Relaxed surfaces of BiMgY4Se4 (I4/m)

Miller indices refer to the conventional cell with roughly a = 9.2 Å, c = 5.8 Å. A slab's termination, or an adsorbate's site, needn't be the most stable one. Unless it was free, the lattice is the bulk crystal's, which may come from another functional.

A (310) slab (4 Bi, 4 Mg, 16 Se and 16 Y atoms), relaxed in r2SCAN+rVV10 with the first 20 atoms held:
40
Lattice="5.7382 0 0 2.8691 14.6691 0 0 0 24.3543" pbc="T T F"
Y 5.738 8.813 10.584
Bi 0 0 10.71
Mg 2.869 0 10.71
Se 2.869 2.884 10.673
Y 5.738 3.06 10.721
Se 5.738 5.905 10.66
Y 2.869 11.609 10.699
Se 5.738 11.785 10.748
Y 2.869 5.856 10.837
Se 2.869 8.764 10.76
Y 2.869 2.945 13.518
Se 2.869 0.038 13.594
Y 5.738 5.741 13.633
Mg 2.869 8.801 13.644
Bi 5.738 8.801 13.644
Se 2.869 11.686 13.606
Se 5.738 2.896 13.694
Se 2.869 5.917 13.682
Y 5.738 11.862 13.655
Y 2.869 14.658 13.77
Bi 2.87 5.9 7.422
Se 2.869 11.759 7.624
Se 5.738 14.635 7.617
Se 5.739 2.861 7.706
Se 5.739 8.89 7.684
Y 2.869 14.618 7.802
Mg 5.739 5.658 7.948
Y 2.87 2.857 7.953
Y 2.87 8.943 7.98
Y 5.738 11.737 8.021
Y 2.869 11.733 16.333
Mg 5.737 3.144 16.406
Y 2.868 5.944 16.401
Y 5.737 14.528 16.374
Se 5.738 5.94 16.648
Y 5.739 8.853 16.553
Se 2.869 8.836 16.737
Se 5.738 11.712 16.73
Se 2.868 14.581 16.67
Bi 2.868 2.901 16.932

A (001) slab (4 Bi, 4 Mg, 16 Se and 16 Y atoms), relaxed in r2SCAN+rVV10 with the first 20 atoms held:
40
Lattice="9.2776 0 0 0 9.2776 0 0 0 23.9073" pbc="T T F"
Mg 0 0 10.519
Se 6.553 0.948 10.519
Y 3.682 1.732 10.519
Se 0.948 2.724 10.519
Y 7.546 3.682 10.519
Bi 4.639 4.639 10.519
Y 1.732 5.596 10.519
Se 8.33 6.553 10.519
Y 5.596 7.546 10.519
Se 2.724 8.33 10.519
Bi 0 0 13.388
Y 6.371 0.957 13.388
Se 3.691 1.915 13.388
Y 0.957 2.907 13.388
Se 7.363 3.691 13.388
Mg 4.639 4.639 13.388
Se 1.915 5.587 13.388
Y 8.321 6.371 13.388
Se 5.587 7.363 13.388
Y 2.907 8.321 13.388
Bi 0 0 7.229
Se 3.719 1.928 7.538
Se 7.35 3.719 7.538
Se 1.928 5.559 7.538
Se 5.559 7.35 7.538
Mg 4.639 4.639 7.734
Y 6.409 0.939 7.813
Y 0.939 2.868 7.813
Y 8.338 6.409 7.813
Y 2.868 8.338 7.813
Y 3.7 1.77 16.095
Y 7.507 3.7 16.095
Y 1.77 5.578 16.095
Y 5.578 7.507 16.095
Mg 0 0 16.173
Se 6.567 0.92 16.369
Se 0.92 2.711 16.369
Se 8.358 6.567 16.369
Se 2.711 8.358 16.369
Bi 4.639 4.639 16.678

A (100) slab (3 Bi, 3 Mg, 12 Se and 12 Y atoms), relaxed in r2SCAN+rVV10:
30
Lattice="5.7382 0 0 0 9.2776 0 0 0 28.4069" pbc="T T F"
Se 0 5.485 7.64
Y 2.869 5.378 8.128
Se 2.869 2.665 8.544
Y 0 2.965 8.911
Bi 0 9.181 9.176
Mg 2.869 0.22 9.749
Y 0 6.353 10.46
Se 2.869 6.623 10.56
Y 2.869 3.744 11.267
Se 0 3.719 11.625
Y 0 0.907 12.268
Se 2.869 0.96 12.332
Se 0 7.438 13.297
Y 2.869 7.504 13.253
Mg 0 4.639 14.203
Bi 2.869 4.639 14.203
Se 0 1.84 15.11
Y 2.869 1.774 15.153
Se 2.869 8.317 16.075
Y 0 8.37 16.139
Se 0 5.559 16.782
Y 2.869 5.534 17.14
Se 2.869 2.654 17.847
Y 0 2.925 17.947
Mg 2.869 9.058 18.658
Bi 0 0.097 19.231
Y 0 6.313 19.496
Se 2.869 6.613 19.862
Y 2.869 3.9 20.279
Se 0 3.793 20.767
